Relaxed structures from a DFT study of cyclo[C(CH2CH3)(SiI2)CHCHCHCH] adsorbed on Si-terminated CoSi2(111)

They can include metastable forms and reference structures, such as a clean host or a free molecule. Learned potentials proposed many of the starting structures, and made any amorphous part.

A slab (C7Co48H9I2Si97), relaxed in rev-vdW-DF2 with the first 72 atoms held:
163
Lattice="13.1029 0 0 -6.5515 11.3475 0 0 0 30" pbc="T T F"
Si 4.368 0 6
Si 10.919 0 6
Si 1.092 1.891 6
Si 7.643 1.891 6
Si -2.184 3.783 6
Si 4.368 3.783 6
Si 1.092 5.674 6
Si 7.643 5.674 6
Si -2.184 7.565 6
Si 4.368 7.565 6
Si -5.46 9.456 6
Si 1.092 9.456 6
Co 2.184 0 6.772
Co 8.735 0 6.772
Co -1.092 1.891 6.772
Co 5.46 1.891 6.772
Co 2.184 3.783 6.772
Co 8.735 3.783 6.772
Co -1.092 5.674 6.772
Co 5.459 5.674 6.772
Co -4.368 7.565 6.772
Co 2.184 7.565 6.772
Co -1.092 9.456 6.772
Co 5.459 9.456 6.772
Si 0 0 7.544
Si 6.551 0 7.544
Si 3.276 1.891 7.544
Si 9.827 1.891 7.544
Si 0 3.783 7.544
Si 6.551 3.783 7.544
Si -3.276 5.674 7.544
Si 3.276 5.674 7.544
Si 0 7.565 7.544
Si 6.551 7.565 7.544
Si -3.276 9.456 7.544
Si 3.276 9.456 7.544
Si 2.184 0 9.088
Si 8.735 0 9.088
Si -1.092 1.891 9.088
Si 5.46 1.891 9.088
Si 2.184 3.783 9.088
Si 8.735 3.783 9.088
Si -1.092 5.674 9.088
Si 5.459 5.674 9.088
Si -4.368 7.565 9.088
Si 2.184 7.565 9.088
Si -1.092 9.456 9.088
Si 5.459 9.456 9.088
Co 0 0 9.861
Co 6.551 0 9.861
Co 3.276 1.891 9.861
Co 9.827 1.891 9.861
Co 0 3.783 9.861
Co 6.551 3.783 9.861
Co -3.276 5.674 9.861
Co 3.276 5.674 9.861
Co 0 7.565 9.861
Co 6.551 7.565 9.861
Co -3.276 9.456 9.861
Co 3.276 9.456 9.861
Si 4.368 0 10.633
Si 10.919 0 10.633
Si 1.092 1.891 10.633
Si 7.643 1.891 10.633
Si -2.184 3.783 10.633
Si 4.368 3.783 10.633
Si 1.092 5.674 10.633
Si 7.643 5.674 10.633
Si -2.184 7.565 10.633
Si 4.368 7.565 10.633
Si -5.46 9.456 10.633
Si 1.092 9.456 10.633
Si 3.278 1.886 12.178
Si 9.839 1.881 12.184
Si 0.01 3.801 12.185
Si 6.554 3.78 12.178
Si 3.285 5.694 12.185
Si 9.825 5.668 12.18
Si -0.001 7.56 12.181
Si 6.528 7.571 12.191
Si -3.289 9.453 12.184
Si 3.28 9.45 12.176
Si 0.009 11.326 12.186
Si 6.549 11.344 12.182
Co 1.092 1.893 12.919
Co 7.646 1.888 12.925
Co -2.178 3.781 12.93
Co 4.371 3.781 12.914
Co 7.639 5.673 12.921
Co -2.19 7.558 12.931
Co 7.63 9.458 12.948
Co -2.182 11.342 12.932
Co 1.108 5.697 12.959
Co 4.351 7.583 13
Co 1.105 9.423 12.976
Co 4.377 11.331 12.96
Si 2.182 0 13.713
Si -1.086 1.895 13.709
Si 5.463 1.886 13.7
Si 2.192 3.788 13.682
Si 8.741 3.78 13.703
Si -1.088 5.678 13.716
Si 5.454 5.674 13.701
Si 8.72 7.561 13.703
Si -1.098 9.445 13.681
Si 2.187 11.342 13.668
Si 2.188 7.562 13.82
Si 5.461 9.457 13.781
Si 4.358 0.012 15.243
Si 1.109 1.906 15.214
Si 7.632 1.917 15.234
Si -2.183 3.786 15.242
Si 4.38 3.759 15.211
Si 7.649 5.647 15.22
Si -2.213 7.556 15.239
Si 1.102 5.671 15.275
Si 4.359 7.613 15.332
Si 1.089 9.425 15.301
Si 7.638 9.46 15.261
Si 4.377 11.339 15.276
Co 8.721 0.018 15.931
Co 2.186 0.002 16.026
Co -1.079 1.896 16.012
Co 5.456 1.896 16.012
Co 2.193 3.774 15.966
Co 8.737 3.786 16.014
Co -1.093 5.675 16.02
Co 5.449 5.659 15.988
Co 8.717 7.554 16.009
Co -1.107 9.454 15.96
Co 5.499 9.488 16.19
Co 2.176 7.539 16.276
Si 6.55 0.011 16.634
Si 6.565 7.486 16.633
Si 0.041 0.068 16.664
Si 3.276 1.9 16.701
Si 9.831 1.903 16.655
Si 0.008 3.787 16.682
Si 6.551 3.787 16.705
Si 3.319 5.593 16.682
Si 9.821 5.675 16.711
Si -0.08 7.558 16.712
Si -3.289 9.446 16.668
Si 3.222 9.531 16.753
C 5.285 9.841 18.304
Si 2.219 7.444 18.515
C 3.764 9.773 18.584
H 5.742 10.762 18.721
C 5.828 8.614 18.93
H 6.902 8.427 19.017
H 3.337 10.696 18.999
C 4.861 7.846 19.492
I -0.143 8.292 19.481
C 3.52 8.535 19.483
I 2.247 5.212 19.771
H 5.026 6.886 19.984
C 3.073 8.891 20.921
H 2.125 9.449 20.862
H 4.333 10.662 21.175
H 2.856 7.957 21.469
C 4.098 9.72 21.697
H 5.04 9.173 21.842
H 3.7 9.982 22.687

A slab (C7Co48H9I2Si97), relaxed in rev-vdW-DF2 with the first 72 atoms held:
163
Lattice="13.1029 0 0 -6.5515 11.3475 0 0 0 30" pbc="T T F"
Si 4.368 0 6
Si 10.919 0 6
Si 1.092 1.891 6
Si 7.643 1.891 6
Si -2.184 3.783 6
Si 4.368 3.783 6
Si 1.092 5.674 6
Si 7.643 5.674 6
Si -2.184 7.565 6
Si 4.368 7.565 6
Si -5.46 9.456 6
Si 1.092 9.456 6
Co 2.184 0 6.772
Co 8.735 0 6.772
Co -1.092 1.891 6.772
Co 5.46 1.891 6.772
Co 2.184 3.783 6.772
Co 8.735 3.783 6.772
Co -1.092 5.674 6.772
Co 5.459 5.674 6.772
Co -4.368 7.565 6.772
Co 2.184 7.565 6.772
Co -1.092 9.456 6.772
Co 5.459 9.456 6.772
Si 0 0 7.544
Si 6.551 0 7.544
Si 3.276 1.891 7.544
Si 9.827 1.891 7.544
Si 0 3.783 7.544
Si 6.551 3.783 7.544
Si -3.276 5.674 7.544
Si 3.276 5.674 7.544
Si 0 7.565 7.544
Si 6.551 7.565 7.544
Si -3.276 9.456 7.544
Si 3.276 9.456 7.544
Si 2.184 0 9.088
Si 8.735 0 9.088
Si -1.092 1.891 9.088
Si 5.46 1.891 9.088
Si 2.184 3.783 9.088
Si 8.735 3.783 9.088
Si -1.092 5.674 9.088
Si 5.459 5.674 9.088
Si -4.368 7.565 9.088
Si 2.184 7.565 9.088
Si -1.092 9.456 9.088
Si 5.459 9.456 9.088
Co 0 0 9.861
Co 6.551 0 9.861
Co 3.276 1.891 9.861
Co 9.827 1.891 9.861
Co 0 3.783 9.861
Co 6.551 3.783 9.861
Co -3.276 5.674 9.861
Co 3.276 5.674 9.861
Co 0 7.565 9.861
Co 6.551 7.565 9.861
Co -3.276 9.456 9.861
Co 3.276 9.456 9.861
Si 4.368 0 10.633
Si 10.919 0 10.633
Si 1.092 1.891 10.633
Si 7.643 1.891 10.633
Si -2.184 3.783 10.633
Si 4.368 3.783 10.633
Si 1.092 5.674 10.633
Si 7.643 5.674 10.633
Si -2.184 7.565 10.633
Si 4.368 7.565 10.633
Si -5.46 9.456 10.633
Si 1.092 9.456 10.633
Si 6.55 0.014 12.17
Si 3.272 1.894 12.186
Si 9.791 1.899 12.184
Si -0.024 3.79 12.185
Si 6.548 3.771 12.176
Si -3.269 5.665 12.192
Si 3.281 5.664 12.185
Si -0.002 7.576 12.177
Si 6.554 7.552 12.181
Si -3.255 9.472 12.183
Si 3.284 9.47 12.182
Si 6.553 11.337 12.173
Co 1.066 1.892 12.916
Co 1.085 5.686 12.916
Co 7.648 5.66 12.937
Co -2.177 7.575 12.932
Co 4.365 7.568 12.925
Co -5.45 9.446 12.917
Co 1.093 9.463 12.928
Co 4.383 0.023 12.96
Co 10.934 0.018 12.951
Co 7.6 1.895 13.024
Co 4.375 3.768 12.968
Co 10.903 3.769 12.979
Si 2.183 0.002 13.678
Si 8.737 0.006 13.663
Si 11.998 1.9 13.746
Si 2.17 3.787 13.673
Si -1.1 5.676 13.715
Si 5.464 5.67 13.701
Si -4.352 7.55 13.705
Si 2.19 7.571 13.702
Si 5.471 9.447 13.694
Si -1.077 9.474 13.721
Si 5.433 1.897 13.831
Si 8.719 3.776 13.76
Si 1.04 1.879 15.185
Si 1.077 5.728 15.213
Si -2.148 7.621 15.241
Si 4.376 7.563 15.233
Si -5.419 9.401 15.21
Si 1.119 9.449 15.236
Si 4.448 11.316 15.245
Si 4.368 3.788 15.291
Si 10.885 3.774 15.302
Si 7.645 5.686 15.251
Si -2.167 11.339 15.272
Si 7.542 1.903 15.361
Co 2.251 11.334 15.911
Co 2.138 3.814 15.951
Co -1.114 5.702 16.019
Co 5.455 5.684 15.996
Co -4.329 7.553 16.017
Co 2.194 7.57 16.017
Co 5.504 9.427 16.001
Co -1.031 9.515 16.039
Co -4.367 11.311 15.965
Co -1.046 1.897 16.113
Co 8.666 3.804 16.124
Co 5.285 1.878 16.283
Si 3.057 1.905 16.535
Si 9.873 1.81 16.623
Si 0.019 3.877 16.632
Si 3.314 9.451 16.642
Si -3.271 5.692 16.693
Si 3.261 5.672 16.677
Si 6.584 7.545 16.691
Si 0.006 7.582 16.713
Si -3.247 9.445 16.696
Si -6.482 11.255 16.673
Si 6.719 0.021 16.815
Si 6.522 3.896 16.866
Si 8.789 2.97 18.245
H 4.428 0.329 18.435
C 5.203 1.098 18.385
C 4.946 2.469 18.409
C 6.649 0.784 18.619
H 3.959 2.917 18.558
C 6.191 3.238 18.687
I -0.627 1.396 18.752
C 7.246 2.168 19.097
H 6.094 4.058 19.416
H 0.268 11.34 19.363
I 9.967 4.46 19.907
C 7.378 2.083 20.634
H 9.458 1.429 20.738
H 8.292 0.093 20.802
H 6.395 1.773 21.037
H 7.57 3.092 21.032
C 8.469 1.131 21.12
H 8.523 1.135 22.218

A slab (C7Co48H9I2Si97), relaxed in rev-vdW-DF2 with the first 72 atoms held:
163
Lattice="13.1029 0 0 -6.5515 11.3475 0 0 0 30" pbc="T T F"
Si 4.368 0 6
Si 10.919 0 6
Si 1.092 1.891 6
Si 7.643 1.891 6
Si -2.184 3.783 6
Si 4.368 3.783 6
Si 1.092 5.674 6
Si 7.643 5.674 6
Si -2.184 7.565 6
Si 4.368 7.565 6
Si -5.46 9.456 6
Si 1.092 9.456 6
Co 2.184 0 6.772
Co 8.735 0 6.772
Co -1.092 1.891 6.772
Co 5.46 1.891 6.772
Co 2.184 3.783 6.772
Co 8.735 3.783 6.772
Co -1.092 5.674 6.772
Co 5.459 5.674 6.772
Co -4.368 7.565 6.772
Co 2.184 7.565 6.772
Co -1.092 9.456 6.772
Co 5.459 9.456 6.772
Si 0 0 7.544
Si 6.551 0 7.544
Si 3.276 1.891 7.544
Si 9.827 1.891 7.544
Si 0 3.783 7.544
Si 6.551 3.783 7.544
Si -3.276 5.674 7.544
Si 3.276 5.674 7.544
Si 0 7.565 7.544
Si 6.551 7.565 7.544
Si -3.276 9.456 7.544
Si 3.276 9.456 7.544
Si 2.184 0 9.088
Si 8.735 0 9.088
Si -1.092 1.891 9.088
Si 5.46 1.891 9.088
Si 2.184 3.783 9.088
Si 8.735 3.783 9.088
Si -1.092 5.674 9.088
Si 5.459 5.674 9.088
Si -4.368 7.565 9.088
Si 2.184 7.565 9.088
Si -1.092 9.456 9.088
Si 5.459 9.456 9.088
Co 0 0 9.861
Co 6.551 0 9.861
Co 3.276 1.891 9.861
Co 9.827 1.891 9.861
Co 0 3.783 9.861
Co 6.551 3.783 9.861
Co -3.276 5.674 9.861
Co 3.276 5.674 9.861
Co 0 7.565 9.861
Co 6.551 7.565 9.861
Co -3.276 9.456 9.861
Co 3.276 9.456 9.861
Si 4.368 0 10.633
Si 10.919 0 10.633
Si 1.092 1.891 10.633
Si 7.643 1.891 10.633
Si -2.184 3.783 10.633
Si 4.368 3.783 10.633
Si 1.092 5.674 10.633
Si 7.643 5.674 10.633
Si -2.184 7.565 10.633
Si 4.368 7.565 10.633
Si -5.46 9.456 10.633
Si 1.092 9.456 10.633
Si 0.015 0.001 12.177
Si 3.284 1.889 12.188
Si 9.819 1.907 12.178
Si 0.013 3.806 12.185
Si 6.529 3.79 12.188
Si 3.265 5.675 12.178
Si 9.821 5.682 12.188
Si 0.006 7.557 12.179
Si 6.545 7.565 12.186
Si -3.259 9.441 12.188
Si 3.27 9.45 12.175
Si 0.003 11.341 12.187
Co 10.919 0.005 12.899
Co 1.103 1.899 12.937
Co 7.63 1.903 12.928
Co -2.184 3.798 12.937
Co 7.631 5.677 12.937
Co 4.358 7.562 12.945
Co 1.093 9.446 12.947
Co -5.444 9.451 12.929
Co -2.175 11.338 12.938
Co 4.349 3.787 12.958
Co 1.104 5.694 12.996
Co -2.172 7.553 12.96
Si 8.735 0.007 13.68
Si -1.088 1.901 13.665
Si 5.45 1.889 13.724
Si 8.718 3.791 13.709
Si 5.437 5.671 13.72
Si 8.737 7.557 13.726
Si -1.084 9.435 13.725
Si 5.463 9.461 13.673
Si -4.352 11.337 13.709
Si 2.181 3.785 13.75
Si -1.088 5.675 13.751
Si 2.195 7.582 13.774
Si 10.932 0.032 15.183
Si 1.109 1.821 15.224
Si 7.624 1.907 15.239
Si 10.848 3.766 15.224
Si -5.438 9.449 15.241
Si 4.313 3.768 15.292
Si 1.136 5.746 15.289
Si 7.593 5.671 15.252
Si -2.171 7.514 15.293
Si 4.385 7.592 15.257
Si 1.108 9.481 15.259
Si -2.16 11.301 15.253
Co 8.74 0.041 15.965
Co 5.457 1.871 16.03
Co 12.007 1.89 15.954
Co 8.695 3.785 16.024
Co 5.391 5.667 16.023
Co 8.716 7.554 16.035
Co -1.061 9.394 16.031
Co 5.487 9.487 15.952
Co -4.347 11.314 16.024
Co 2.135 3.725 16.085
Co -1.116 5.609 16.085
Co 2.257 7.677 16.172
Si -0.034 3.726 16.501
Si 3.35 9.598 16.62
Si 0 0.021 16.679
Si 3.293 1.829 16.679
Si 9.84 1.903 16.684
Si 6.516 3.787 16.708
Si 9.764 5.659 16.68
Si 6.521 7.559 16.683
Si -3.254 9.43 16.712
Si 0.007 11.323 16.688
Si 3.225 5.675 16.835
Si 0.042 7.529 16.825
C 1.139 4.151 18.074
C -0.238 4.957 18.069
C 2.235 5.155 18.485
C 0.102 6.41 18.46
Si 2.4 7.886 18.489
H 1.091 3.268 18.728
H -0.983 4.494 18.731
H -0.662 6.802 19.15
H 2.957 4.674 19.163
C 1.493 6.336 19.165
I 4.738 7.909 19.57
I 1.265 9.798 19.734
H 0.562 5.237 20.745
C 1.235 6.114 20.672
H 0.648 6.974 21.037
H 3.098 5.097 21.243
C 2.426 5.893 21.6
H 3.023 6.805 21.72
H 2.065 5.594 22.595

A slab (C7Co48H9I2Si97), relaxed in rev-vdW-DF2 with the first 72 atoms held:
163
Lattice="13.1029 0 0 -6.5515 11.3475 0 0 0 30" pbc="T T F"
Si 4.368 0 6
Si 10.919 0 6
Si 1.092 1.891 6
Si 7.643 1.891 6
Si -2.184 3.783 6
Si 4.368 3.783 6
Si 1.092 5.674 6
Si 7.643 5.674 6
Si -2.184 7.565 6
Si 4.368 7.565 6
Si -5.46 9.456 6
Si 1.092 9.456 6
Co 2.184 0 6.772
Co 8.735 0 6.772
Co -1.092 1.891 6.772
Co 5.46 1.891 6.772
Co 2.184 3.783 6.772
Co 8.735 3.783 6.772
Co -1.092 5.674 6.772
Co 5.459 5.674 6.772
Co -4.368 7.565 6.772
Co 2.184 7.565 6.772
Co -1.092 9.456 6.772
Co 5.459 9.456 6.772
Si 0 0 7.544
Si 6.551 0 7.544
Si 3.276 1.891 7.544
Si 9.827 1.891 7.544
Si 0 3.783 7.544
Si 6.551 3.783 7.544
Si -3.276 5.674 7.544
Si 3.276 5.674 7.544
Si 0 7.565 7.544
Si 6.551 7.565 7.544
Si -3.276 9.456 7.544
Si 3.276 9.456 7.544
Si 2.184 0 9.088
Si 8.735 0 9.088
Si -1.092 1.891 9.088
Si 5.46 1.891 9.088
Si 2.184 3.783 9.088
Si 8.735 3.783 9.088
Si -1.092 5.674 9.088
Si 5.459 5.674 9.088
Si -4.368 7.565 9.088
Si 2.184 7.565 9.088
Si -1.092 9.456 9.088
Si 5.459 9.456 9.088
Co 0 0 9.861
Co 6.551 0 9.861
Co 3.276 1.891 9.861
Co 9.827 1.891 9.861
Co 0 3.783 9.861
Co 6.551 3.783 9.861
Co -3.276 5.674 9.861
Co 3.276 5.674 9.861
Co 0 7.565 9.861
Co 6.551 7.565 9.861
Co -3.276 9.456 9.861
Co 3.276 9.456 9.861
Si 4.368 0 10.633
Si 10.919 0 10.633
Si 1.092 1.891 10.633
Si 7.643 1.891 10.633
Si -2.184 3.783 10.633
Si 4.368 3.783 10.633
Si 1.092 5.674 10.633
Si 7.643 5.674 10.633
Si -2.184 7.565 10.633
Si 4.368 7.565 10.633
Si -5.46 9.456 10.633
Si 1.092 9.456 10.633
Si 3.265 1.893 12.192
Si 9.817 1.887 12.173
Si 0.019 3.764 12.185
Si 6.555 3.808 12.182
Si -3.271 5.671 12.186
Si 3.286 5.677 12.177
Si -0.011 7.564 12.184
Si 6.565 7.571 12.17
Si -3.284 9.448 12.176
Si 3.284 9.471 12.182
Si -6.526 11.321 12.184
Si -0.013 11.344 12.181
Co 7.629 1.895 12.918
Co -2.169 3.76 12.917
Co 4.373 3.795 12.933
Co 1.106 5.673 12.916
Co 4.373 7.569 12.928
Co 1.095 9.455 12.923
Co -2.199 11.345 12.938
Co 10.928 0.022 12.951
Co 1.089 1.87 12.982
Co 7.655 5.698 12.957
Co -2.2 7.564 12.969
Co -5.434 9.421 13.024
Si 8.722 0.006 13.691
Si -1.077 1.884 13.749
Si 5.438 1.898 13.706
Si 2.19 3.776 13.716
Si 8.738 3.783 13.677
Si -1.081 5.664 13.673
Si 5.468 5.697 13.722
Si 2.186 7.573 13.701
Si -1.098 9.458 13.698
Si 5.464 9.46 13.661
Si -4.351 7.545 13.83
Si -4.365 11.33 13.765
Si 10.852 0.056 15.245
Si 7.574 1.901 15.21
Si 10.934 3.73 15.188
Si 4.4 3.845 15.242
Si 1.146 5.686 15.213
Si 4.346 7.585 15.235
Si 1.086 9.462 15.231
Si 4.378 0.009 15.252
Si 1.102 1.856 15.306
Si 7.626 5.681 15.267
Si -2.183 7.566 15.292
Si -5.4 9.377 15.361
Co 5.411 9.509 15.908
Co 8.686 0.025 15.996
Co 5.43 1.92 16.018
Co 2.221 3.778 16.02
Co 8.703 3.767 15.963
Co -1.041 5.648 15.951
Co 5.482 5.761 16.042
Co 2.183 7.575 16.015
Co -1.081 9.456 15.992
Co -1.108 1.932 16.118
Co -4.312 11.298 16.134
Co 8.8 7.402 16.283
Si -3.154 5.494 16.535
Si 0.073 3.845 16.633
Si 3.249 9.487 16.636
Si 6.46 11.341 16.63
Si 6.517 0.017 16.688
Si 3.29 1.905 16.697
Si 9.709 1.907 16.67
Si 6.527 3.804 16.697
Si 3.288 5.688 16.714
Si 0.005 7.551 16.675
Si 6.487 7.732 16.825
Si -3.163 9.48 16.857
Si -5.097 10.993 18.256
H 7.857 5.898 18.439
C 8.15 6.95 18.382
C -3.626 7.39 18.39
H -2.76 6.741 18.56
C 7.179 8.064 18.63
I 11.315 2.03 18.75
C -3.553 8.854 18.669
C -4.993 9.25 19.106
H 6.402 7.842 19.378
H -2.778 9.164 19.388
I 2.007 1.452 19.923
C -5.112 9.334 20.647
H 6.958 9.637 20.896
H -4.46 10.143 21.01
H 7.701 7.205 21.138
H -3.711 7.75 21.217
C 8.35 8.052 21.404
H 8.247 8.22 22.485
